Relaxed crystal structures

CaNi31 (I4/mmm), relaxed in r2SCAN:
{"group": "I4/mmm", "cell": {"a": 7.041, "c": 14.061}, "sites": [["Ca", "2a", 0, 0, 0], ["Ni", "2b", 0, 0, 0.5], ["Ni", "4c", 0, 0.5, 0], ["Ni", "4d", 0, 0.5, 0.25], ["Ni", "4e", 0, 0, 0.2473], ["Ni", "8f", 0.25, 0.25, 0.25], ["Ni", "8h", 0.2615, 0.2615, 0], ["Ni", "16n", 0, 0.2482, 0.3736], ["Ni", "16n", 0, 0.2614, 0.1297]]}

Ni31In (I4/mmm), relaxed in r2SCAN:
{"group": "I4/mmm", "cell": {"a": 7.017, "c": 14.035}, "sites": [["Ni", "2a", 0, 0, 0], ["Ni", "4c", 0, 0.5, 0], ["Ni", "4d", 0, 0.5, 0.25], ["Ni", "4e", 0, 0, 0.2511], ["Ni", "8f", 0.25, 0.25, 0.25], ["Ni", "8h", 0.2412, 0.2412, 0], ["Ni", "16n", 0, 0.2486, 0.1262], ["Ni", "16n", 0, 0.2583, 0.3714], ["In", "2b", 0, 0, 0.5]]}

CrNi31 (I4/mmm), relaxed in r2SCAN:
{"group": "I4/mmm", "cell": {"a": 6.973, "c": 13.948}, "sites": [["Cr", "2a", 0, 0, 0], ["Ni", "2b", 0, 0, 0.5], ["Ni", "4c", 0, 0.5, 0], ["Ni", "4d", 0, 0.5, 0.25], ["Ni", "4e", 0, 0, 0.2495], ["Ni", "8f", 0.25, 0.25, 0.25], ["Ni", "8h", 0.2516, 0.2516, 0], ["Ni", "16n", 0, 0.2496, 0.3748], ["Ni", "16n", 0, 0.2521, 0.1259]]}

ScNi31 (I4/mmm), relaxed in r2SCAN:
{"group": "I4/mmm", "cell": {"a": 7.011, "c": 14.005}, "sites": [["Sc", "2a", 0, 0, 0], ["Ni", "2b", 0, 0, 0.5], ["Ni", "4c", 0, 0.5, 0], ["Ni", "4d", 0, 0.5, 0.25], ["Ni", "4e", 0, 0, 0.2482], ["Ni", "8f", 0.25, 0.25, 0.25], ["Ni", "8h", 0.2568, 0.2568, 0], ["Ni", "16n", 0, 0.2487, 0.3741], ["Ni", "16n", 0, 0.2571, 0.1279]]}

NbNi31 (I4/mmm), relaxed in r2SCAN:
{"group": "I4/mmm", "cell": {"a": 7.006, "c": 13.992}, "sites": [["Nb", "2a", 0, 0, 0], ["Ni", "2b", 0, 0, 0.5], ["Ni", "4c", 0, 0.5, 0], ["Ni", "4d", 0, 0.5, 0.25], ["Ni", "4e", 0, 0, 0.2494], ["Ni", "8f", 0.25, 0.25, 0.25], ["Ni", "8h", 0.2541, 0.2541, 0], ["Ni", "16n", 0, 0.2485, 0.3745], ["Ni", "16n", 0, 0.2551, 0.1272]]}

Ni31Ir (I4/mmm), relaxed in r2SCAN:
{"group": "I4/mmm", "cell": {"a": 6.987, "c": 13.982}, "sites": [["Ni", "2a", 0, 0, 0], ["Ni", "4c", 0, 0.5, 0], ["Ni", "4d", 0, 0.5, 0.25], ["Ni", "4e", 0, 0, 0.2496], ["Ni", "8f", 0.25, 0.25, 0.25], ["Ni", "8h", 0.2472, 0.2472, 0], ["Ni", "16n", 0, 0.2491, 0.1251], ["Ni", "16n", 0, 0.2533, 0.3733], ["Ir", "2b", 0, 0, 0.5]]}

Ni31Ga (I4/mmm), relaxed in r2SCAN:
{"group": "I4/mmm", "cell": {"a": 6.972, "c": 13.947}, "sites": [["Ni", "2a", 0, 0, 0], ["Ni", "4c", 0, 0.5, 0], ["Ni", "4d", 0, 0.5, 0.25], ["Ni", "4e", 0, 0, 0.2501], ["Ni", "8f", 0.25, 0.25, 0.25], ["Ni", "8h", 0.2471, 0.2471, 0], ["Ni", "16n", 0, 0.2499, 0.1256], ["Ni", "16n", 0, 0.2521, 0.3742], ["Ga", "2b", 0, 0, 0.5]]}

FeNi31 (I4/mmm), relaxed in r2SCAN:
{"group": "I4/mmm", "cell": {"a": 6.962, "c": 13.933}, "sites": [["Fe", "2a", 0, 0, 0], ["Ni", "2b", 0, 0, 0.5], ["Ni", "4c", 0, 0.5, 0], ["Ni", "4d", 0, 0.5, 0.25], ["Ni", "4e", 0, 0, 0.2503], ["Ni", "8f", 0.25, 0.25, 0.25], ["Ni", "8h", 0.2499, 0.2499, 0], ["Ni", "16n", 0, 0.2503, 0.1253], ["Ni", "16n", 0, 0.2501, 0.375]]}

Ni31Si (I4/mmm), relaxed in r2SCAN:
{"group": "I4/mmm", "cell": {"a": 6.955, "c": 13.905}, "sites": [["Ni", "2a", 0, 0, 0], ["Ni", "4c", 0, 0.5, 0], ["Ni", "4d", 0, 0.5, 0.25], ["Ni", "4e", 0, 0, 0.2492], ["Ni", "8f", 0.25, 0.25, 0.25], ["Ni", "8h", 0.2509, 0.2509, 0], ["Ni", "16n", 0, 0.249, 0.3754], ["Ni", "16n", 0, 0.2502, 0.1252], ["Si", "2b", 0, 0, 0.5]]}
